Relaxed surfaces of Fe3Ir (Fm-3m)

Miller indices refer to the conventional cell with roughly a = 5.9 Å. A slab's termination, or an adsorbate's site, needn't be the most stable one. Unless it was free, the lattice is the bulk crystal's, which may come from another functional.

A (110) slab (15 Fe and 5 Ir atoms, net moment 49.3 μB), relaxed in r2SCAN:
20
Lattice="4.1591 0 0 0 5.8818 0 0 0 22.6381" pbc="T T F"
Fe 0 0 7.141
Fe 2.08 1.478 7.138
Fe 2.08 4.404 7.138
Ir 0 2.941 7.249
Ir 2.08 0 9.212
Fe 0 1.462 9.244
Fe 0 4.42 9.244
Fe 2.08 2.941 9.251
Fe 0 0 11.319
Fe 2.08 1.47 11.319
Ir 0 2.941 11.319
Fe 2.08 4.412 11.319
Ir 2.08 0 13.426
Fe 0 1.462 13.394
Fe 2.08 2.941 13.387
Fe 0 4.42 13.394
Ir 0 2.941 15.389
Fe 0 0 15.498
Fe 2.08 1.478 15.5
Fe 2.08 4.404 15.5

A (110) slab with O added as an adsorbate (30 Fe, 10 Ir and 1 O atoms, net moment 98.9 μB), relaxed in r2SCAN with the first 24 atoms held:
41
Lattice="4.1591 5.8818 0 -4.1591 5.8818 0 0 0 22.6381" pbc="T T F"
Fe 0 0 5.891
Fe -2.08 4.404 5.888
Fe 2.08 4.404 5.888
Fe 0 5.882 5.891
Fe -2.08 7.36 5.888
Fe 2.08 7.36 5.888
Ir 0 2.941 5.999
Ir 0 8.823 5.999
Fe 0 1.462 7.994
Fe -2.08 2.941 8.001
Fe 2.08 2.941 8.001
Fe 0 4.42 7.994
Ir -2.08 5.882 7.962
Ir 2.08 5.882 7.962
Fe 0 7.344 7.994
Fe 0 10.301 7.994
Fe 0 0 10.069
Ir 0 2.941 10.069
Fe -2.08 4.412 10.069
Fe 2.08 4.412 10.069
Fe 0 5.882 10.069
Fe -2.08 7.352 10.069
Fe 2.08 7.352 10.069
Ir 0 8.823 10.069
Fe 0 1.457 12.145
Fe 2.073 2.938 12.136
Fe -0.008 4.425 12.142
Fe -0.008 7.338 12.142
Fe 2.073 8.826 12.136
Fe 0 10.307 12.145
Ir -2.083 5.882 12.164
Ir 2.086 5.882 12.178
Ir -0.046 2.956 14.119
Ir -0.046 8.807 14.119
Fe 2.045 4.406 14.232
Fe -0.017 5.882 14.247
Fe 2.045 7.358 14.232
Fe -2.118 4.361 14.325
Fe 4.101 5.882 14.337
Fe -2.118 7.402 14.325
O -2.591 5.882 15.365

A (110) slab with O added as an adsorbate (30 Fe, 10 Ir and 1 O atoms, net moment 98.8 μB), relaxed in r2SCAN with the first 24 atoms held:
41
Lattice="4.1591 5.8818 0 -4.1591 5.8818 0 0 0 22.6381" pbc="T T F"
Fe 0 0 5.891
Fe -2.08 4.404 5.888
Fe 2.08 4.404 5.888
Fe 0 5.882 5.891
Fe -2.08 7.36 5.888
Fe 2.08 7.36 5.888
Ir 0 2.941 5.999
Ir 0 8.823 5.999
Fe 0 1.462 7.994
Fe -2.08 2.941 8.001
Fe 2.08 2.941 8.001
Fe 0 4.42 7.994
Ir -2.08 5.882 7.962
Ir 2.08 5.882 7.962
Fe 0 7.344 7.994
Fe 0 10.301 7.994
Fe 0 0 10.069
Ir 0 2.941 10.069
Fe -2.08 4.412 10.069
Fe 2.08 4.412 10.069
Fe 0 5.882 10.069
Fe -2.08 7.352 10.069
Fe 2.08 7.352 10.069
Ir 0 8.823 10.069
Fe -0.007 1.452 12.148
Fe -2.08 2.954 12.127
Fe 0.007 4.429 12.148
Ir 2.08 5.882 12.148
Fe 0.007 7.334 12.148
Fe -2.08 8.81 12.127
Fe -0.007 10.311 12.148
Ir -2.08 5.882 12.185
Ir 0 2.941 14.117
Ir 0 8.823 14.117
Fe -2.08 4.432 14.248
Fe -2.08 7.331 14.248
Fe 2.08 4.302 14.284
Fe 0.074 5.882 14.338
Fe 4.085 5.882 14.338
Fe 2.08 7.461 14.284
O 2.08 5.882 15.302

A (110) slab (30 Fe and 10 Ir atoms, net moment 98.6 μB), relaxed in r2SCAN with the first 24 atoms held:
40
Lattice="4.1591 5.8818 0 -4.1591 5.8818 0 0 0 22.6381" pbc="T T F"
Fe 0 0 5.891
Fe -2.08 4.404 5.888
Fe 2.08 4.404 5.888
Fe 0 5.882 5.891
Fe -2.08 7.36 5.888
Fe 2.08 7.36 5.888
Ir 0 2.941 5.999
Ir 0 8.823 5.999
Fe 0 1.462 7.994
Fe -2.08 2.941 8.001
Fe 2.08 2.941 8.001
Fe 0 4.42 7.994
Ir -2.08 5.882 7.962
Ir 2.08 5.882 7.962
Fe 0 7.344 7.994
Fe 0 10.301 7.994
Fe 0 0 10.069
Ir 0 2.941 10.069
Fe -2.08 4.412 10.069
Fe 2.08 4.412 10.069
Fe 0 5.882 10.069
Fe -2.08 7.352 10.069
Fe 2.08 7.352 10.069
Ir 0 8.823 10.069
Fe 0 1.462 12.144
Fe -2.08 2.941 12.136
Fe 2.079 2.941 12.136
Fe 0 4.42 12.144
Fe 0 7.344 12.144
Fe 0 10.302 12.144
Ir -2.08 5.882 12.178
Ir 2.08 5.882 12.178
Ir -0.002 2.941 14.14
Ir -0.002 8.823 14.14
Fe -0.001 0 14.248
Fe -0.002 5.882 14.247
Fe -2.081 4.401 14.251
Fe 2.078 4.402 14.25
Fe -2.081 7.362 14.251
Fe 2.078 7.361 14.25

A (111) slab (9 Fe and 3 Ir atoms, net moment 29.4 μB), relaxed in r2SCAN with the first 4 atoms held:
12
Lattice="4.1591 0 0 -2.0795 3.6019 0 0 0 23.6586" pbc="T T F"
Fe 0 2.401 10.556
Fe 2.08 1.201 11.405
Ir 0 0 12.254
Fe 0 2.401 13.103
Fe 0 0 7.412
Fe 0 2.401 8.124
Ir 2.08 1.201 8.781
Fe 0 0 9.741
Fe 2.08 1.201 13.958
Fe 0 0 14.903
Ir 0 2.401 15.567
Fe 2.08 1.201 16.356

A (331) slab (48 Fe and 16 Ir atoms, net moment 158.3 μB), relaxed in r2SCAN:
64
Lattice="4.1591 0 0 0 18.129 0 0 0 25.115" pbc="T T F"
Fe 0 17.945 7.382
Fe 0 7.558 7.619
Fe 2.08 16.484 7.552
Ir 2.08 6.137 7.946
Ir 0 15.172 7.969
Fe 0 4.724 8.143
Fe 2.08 13.74 8.156
Fe 2.08 3.307 8.491
Fe 0 12.355 8.509
Fe 2.08 10.961 8.794
Fe 0 1.946 8.865
Ir 2.08 0.484 9.052
Ir 0 9.584 9.21
Fe 2.08 8.178 9.402
Fe 0 17.149 9.56
Fe 0 6.691 9.849
Fe 2.08 15.706 9.894
Fe 2.08 5.249 10.206
Fe 0 14.284 10.248
Ir 0 3.82 10.517
Ir 2.08 12.853 10.531
Fe 2.08 2.375 10.846
Fe 0 11.446 10.899
Fe 0 0.952 11.192
Fe 2.08 10.02 11.201
Fe 0 8.588 11.544
Fe 2.08 17.653 11.507
Ir 2.08 7.173 11.855
Ir 0 16.223 11.922
Fe 0 5.739 12.212
Fe 2.08 14.784 12.237
Fe 2.08 4.295 12.535
Fe 0 13.357 12.58
Fe 0 2.868 12.878
Fe 2.08 11.912 12.903
Ir 2.08 1.429 13.193
Ir 0 10.479 13.26
Fe 0 -0.001 13.608
Fe 2.08 9.064 13.571
Fe 0 7.632 13.914
Fe 2.08 16.7 13.923
Fe 2.08 6.206 14.216
Fe 0 15.277 14.269
Ir 0 4.799 14.584
Ir 2.08 13.832 14.598
Fe 2.08 3.368 14.867
Fe 0 12.403 14.909
Fe 0 1.946 15.221
Fe 2.08 10.961 15.266
Fe 2.08 0.502 15.555
Fe 0 9.474 15.713
Ir 2.08 8.068 15.905
Ir 0 17.168 16.063
Fe 0 6.691 16.321
Fe 2.08 15.705 16.25
Fe 2.08 5.297 16.606
Fe 0 14.344 16.624
Fe 0 3.912 16.959
Fe 2.08 12.928 16.972
Ir 2.08 2.48 17.146
Ir 0 11.515 17.169
Fe 2.08 10.094 17.496
Fe 0 1.168 17.563
Fe 2.08 17.836 17.733

A (311) slab (36 Fe and 12 Ir atoms, net moment 120 μB), relaxed in r2SCAN:
48
Lattice="4.1591 0 0 0 13.7941 0 0 0 24.9606" pbc="T T F"
Fe 0 0.321 7.282
Fe 0 11.405 7.603
Fe 2.08 4.295 7.689
Ir 2.08 1.812 8.095
Ir 0 8.916 8.167
Fe 2.08 13.086 8.424
Fe 0 6.326 8.48
Fe 0 3.744 8.889
Fe 2.08 10.625 8.879
Fe 2.08 8.125 9.291
Fe 0 1.263 9.424
Ir 2.08 5.64 9.763
Ir 0 12.535 9.81
Fe 2.08 3.124 10.254
Fe 0 10.039 10.297
Fe 2.08 0.605 10.719
Fe 0 7.507 10.688
Fe 0 5.023 11.147
Fe 2.08 11.908 11.151
Ir 0 2.523 11.6
Ir 2.08 9.395 11.596
Fe 0 0.006 12.039
Fe 2.08 6.903 12.023
Fe 2.08 4.392 12.451
Fe 0 11.283 12.51
Fe 2.08 1.875 12.922
Fe 0 8.772 12.938
Ir 0 6.28 13.365
Ir 2.08 13.152 13.361
Fe 0 3.767 13.81
Fe 2.08 10.652 13.813
Fe 0 1.276 14.242
Fe 2.08 8.168 14.272
Fe 2.08 5.636 14.663
Fe 0 12.552 14.706
Ir 2.08 3.14 15.151
Ir 0 10.035 15.198
Fe 2.08 0.618 15.537
Fe 0 7.55 15.67
Fe 0 5.05 16.081
Fe 2.08 11.931 16.072
Fe 0 2.589 16.537
Fe 2.08 9.349 16.48
Ir 2.08 6.759 16.794
Ir 0 0.069 16.866
Fe 0 11.38 17.271
Fe 2.08 4.271 17.357
Fe 2.08 1.56 17.678

A (211) slab (27 Fe and 9 Ir atoms, net moment 89.5 μB), relaxed in r2SCAN:
36
Lattice="4.1591 0 0 0 10.1876 0 0 0 23.925" pbc="T T F"
Fe 0 2.7 7.21
Fe 0 7.775 7.184
Fe 0 0.143 7.304
Ir 0 5.239 7.312
Ir 2.08 1.682 8.305
Fe 2.08 4.233 8.282
Fe 2.08 6.783 8.298
Fe 2.08 9.307 8.307
Fe 0 3.399 9.544
Fe 0 0.859 9.578
Fe 0 5.966 9.6
Ir 0 8.497 9.559
Fe 2.08 2.539 10.732
Ir 2.08 5.087 10.755
Fe 2.08 7.644 10.765
Fe 2.08 10.184 10.76
Ir 0 1.698 11.962
Fe 0 4.236 11.956
Fe 0 6.792 11.962
Fe 0 9.347 11.969
Fe 2.08 0.857 13.193
Fe 2.08 3.399 13.165
Fe 2.08 5.939 13.16
Ir 2.08 8.497 13.17
Fe 0 2.537 14.347
Fe 0 7.617 14.325
Ir 0 5.087 14.366
Fe 0 10.185 14.381
Ir 2.08 1.714 15.62
Fe 2.08 4.276 15.618
Fe 2.08 6.8 15.627
Fe 2.08 9.351 15.643
Fe 0 3.253 16.621
Ir 0 8.344 16.613
Fe 0 0.696 16.715
Fe 0 5.808 16.74
